Relaxed crystal structures

Li3BN2 (C2/m), relaxed in r2SCAN:
{"group": "C2/m", "cell": {"a": 9.23, "b": 3.358, "c": 3.594, "beta": 97.99}, "sites": [["Li", "2d", 0, 0.5, 0.5], ["Li", "4i", 0.247, 0, 0.7493], ["B", "2a", 0, 0, 0], ["N", "4i", 0.1272, 0, 0.2286]]}

Na3BN2 (C2/m), relaxed in r2SCAN:
{"group": "C2/m", "cell": {"a": 5.695, "b": 5.745, "c": 5.335, "beta": 109.48}, "sites": [["Na", "2b", 0, 0.5, 0], ["Na", "4h", 0, 0.2433, 0.5], ["B", "2a", 0, 0, 0], ["N", "4i", 0.1847, 0, 0.2369]]}
